Relaxed surfaces of Cu3VSe4 (Pmn21)

Miller indices refer to the conventional cell with roughly a = 7.8 Å, b = 6.8 Å, c = 6.4 Å. A slab's termination, or an adsorbate's site, needn't be the most stable one. Unless it was free, the lattice is the bulk crystal's, which may come from another functional.

A (110) slab (18 Cu, 24 Se and 6 V atoms), relaxed in r2SCAN:
48
Lattice="6.5295 0 0 0 10.2209 0 0 0 28.8385" pbc="T T F"
Se 2.32 9.694 7.001
Se 5.45 7.179 7.629
Cu 0.215 9.073 7.763
Cu 3.294 7.952 8.127
Se 2.431 2.866 8.49
V 1.671 0.727 8.869
Se 5.801 0.707 8.924
Cu 0.189 2.855 9.011
Se 2.439 6.553 9.812
V 4.825 6.552 9.766
Cu 3.23 4.353 10.217
Se 5.593 4.403 10.269
Se 2.442 0.017 10.974
Cu 0.08 10.171 11
Se 5.639 7.977 11.42
Cu 3.279 8.009 11.456
Cu 6.523 3.633 12.39
Se 2.356 3.657 12.361
Se 5.688 1.389 12.743
Cu 3.325 1.46 12.701
Cu 0.016 7.272 13.55
Se 2.38 7.263 13.591
V 1.62 5.103 14.024
Se 5.772 5.102 14.061
Se 2.507 0.686 14.778
V 4.884 0.685 14.815
Se 5.645 8.745 15.248
Cu 3.281 8.737 15.289
Cu 0.06 4.328 16.138
Se 2.423 4.399 16.096
Cu 3.258 2.155 16.449
Se 5.621 2.131 16.477
Cu 0.014 8 17.383
Se 2.374 8.032 17.419
Cu 3.345 5.837 17.839
Se 5.707 5.771 17.865
Se 2.328 1.385 18.569
Cu 6.494 1.435 18.621
Se 5.704 9.456 19.027
V 1.56 9.457 19.073
Cu 3.454 2.933 19.827
Se 2.536 5.081 19.914
V 4.936 5.061 19.97
Se 5.696 2.922 20.349
Cu 0.03 8.057 20.712
Cu 3.479 6.936 21.075
Se 2.186 8.829 21.209
Se 5.585 6.315 21.837

A (010) slab (12 Cu, 16 Se and 4 V atoms), relaxed in r2SCAN:
32
Lattice="6.5295 0 0 0 7.7402 0 0 0 25.6661" pbc="T T F"
Se 5.677 1.993 7.229
Se 5.677 5.747 7.229
Cu 3.456 1.819 7.792
Cu 3.456 5.921 7.792
Se 2.166 0 8.315
Cu 6.328 0 8.431
Se 2.511 3.87 8.365
V 4.934 3.87 8.355
V 1.579 0 10.608
Cu 3.301 3.87 10.567
Se 5.657 3.87 10.589
Se 5.743 0 10.703
Se 2.407 1.89 11.687
Cu 0.044 1.959 11.728
Cu 0.044 5.782 11.728
Se 2.407 5.851 11.687
Cu 3.309 1.912 13.938
Cu 3.309 5.829 13.938
Se 5.672 1.98 13.979
Se 5.672 5.76 13.979
Se 2.478 3.87 14.963
Cu 0.036 0 15.099
Se 2.392 0 15.078
V 4.844 3.87 15.058
Cu 3.063 3.87 17.235
V 1.669 0 17.311
Se 5.776 0 17.301
Se 5.431 3.87 17.351
Cu 0.192 2.051 17.874
Cu 0.192 5.689 17.874
Se 2.412 1.877 18.437
Se 2.412 5.863 18.437

A (120) slab (24 Cu, 32 Se and 8 V atoms), relaxed in r2SCAN:
64
Lattice="6.5295 0 0 0 16.8582 0 0 0 27.8241" pbc="T T F"
Se 5.593 4.296 7.062
Se 2.263 6.883 7.378
Cu 3.49 4.985 7.767
Cu 0.14 6.112 7.963
Se 5.609 0.952 8.734
V 4.924 3.144 8.984
Se 2.517 3.219 9.017
Cu 3.399 1.091 9.338
V 1.668 7.581 9.519
Se 5.796 7.566 9.612
Se 2.456 9.74 9.732
Cu 0.221 9.602 10.256
Se 5.593 14.183 10.405
Se 2.137 16.427 10.489
Cu 6.305 16.489 10.628
Cu 3.351 14.511 10.793
Se 5.698 3.988 11.04
Cu 3.342 4.015 11.057
Cu 0.104 6.203 11.342
Se 2.466 6.273 11.302
Cu 3.219 10.619 11.841
Se 5.584 10.658 11.919
Se 2.437 12.836 12.111
V 4.838 12.861 12.124
V 1.581 0.458 12.623
Se 5.745 0.498 12.73
Se 2.42 2.618 12.864
Cu 0.055 2.704 12.881
Cu 3.318 7.117 13.398
Se 5.681 7.02 13.45
Se 2.331 9.312 13.682
Cu 6.501 9.297 13.707
Se 5.596 13.743 14.142
Cu 3.236 13.758 14.117
Cu 0.053 15.938 14.426
Se 2.416 16.035 14.374
Cu 3.32 3.493 14.943
Se 5.685 3.579 14.96
Se 2.48 5.698 15.094
V 4.846 5.739 15.201
V 1.573 10.194 15.7
Se 5.702 10.219 15.713
Se 2.319 12.397 15.905
Cu 6.484 12.436 15.983
Se 5.73 16.782 16.522
Cu 3.369 16.852 16.482
Cu 0.078 2.182 16.767
Se 2.433 2.209 16.784
Cu 0.086 8.544 17.032
Cu 3.04 6.566 17.197
Se 5.402 6.628 17.335
Se 2.328 8.872 17.419
Cu 3.486 13.453 17.568
Se 5.721 13.315 18.092
Se 2.531 15.489 18.212
V 4.932 15.474 18.305
Cu 0.134 5.106 18.486
Se 5.782 2.978 18.807
V 1.66 3.053 18.84
Se 2.344 5.245 19.09
Cu 3.404 0.085 19.862
Cu 0.225 1.212 20.057
Se 5.528 16.171 20.446
Se 2.328 1.901 20.762

A (011) slab (18 Cu, 24 Se and 6 V atoms), relaxed in r2SCAN with the first 18 atoms held:
48
Lattice="7.7402 0 0 0 9.3376 0 0 0 28.4193" pbc="T T F"
Se 3.87 7.945 11.804
Se 0 7.994 11.948
Cu 1.92 3.887 12.505
Cu 5.82 3.887 12.505
Se 0 2.426 12.636
Se 3.87 2.569 12.688
Cu 1.95 7.783 13.262
Cu 5.79 7.783 13.262
V 0 0.329 13.636
Se 1.962 5.544 14.191
Se 5.778 5.544 14.191
V 3.87 4.22 14.397
Cu 3.87 1.514 14.789
Se 1.908 0.093 14.955
Se 5.832 0.093 14.955
Cu 0 5.346 15.607
Se 3.87 3.173 16.472
Se 0 3.222 16.615
Se 0 3.559 7.182
Se 0 7.138 7.428
Se 3.87 7.325 7.994
Cu 1.763 8.322 8.299
Cu 5.977 8.322 8.299
V 0 5.232 8.823
Cu 1.487 3.085 8.884
Cu 6.253 3.085 8.884
Se 1.946 0.927 9.568
Se 5.794 0.927 9.568
V 3.87 8.968 9.732
Cu 3.87 6.272 10.104
Se 1.841 4.923 10.272
Se 5.899 4.923 10.272
Cu 0 0.78 10.975
Cu 1.964 8.487 17.183
Cu 5.777 8.487 17.183
Se 0 7.005 17.31
Se 3.87 7.12 17.333
Cu 1.955 3.02 17.94
Cu 5.785 3.02 17.94
V 0 4.88 18.337
Cu 0 9.143 18.552
Se 2.033 0.821 18.974
Se 5.707 0.821 18.974
V 3.87 8.702 19.1
Cu 3.87 6.002 19.433
Se 1.868 4.637 19.644
Se 5.872 4.637 19.644
Se 3.87 7.673 21.071
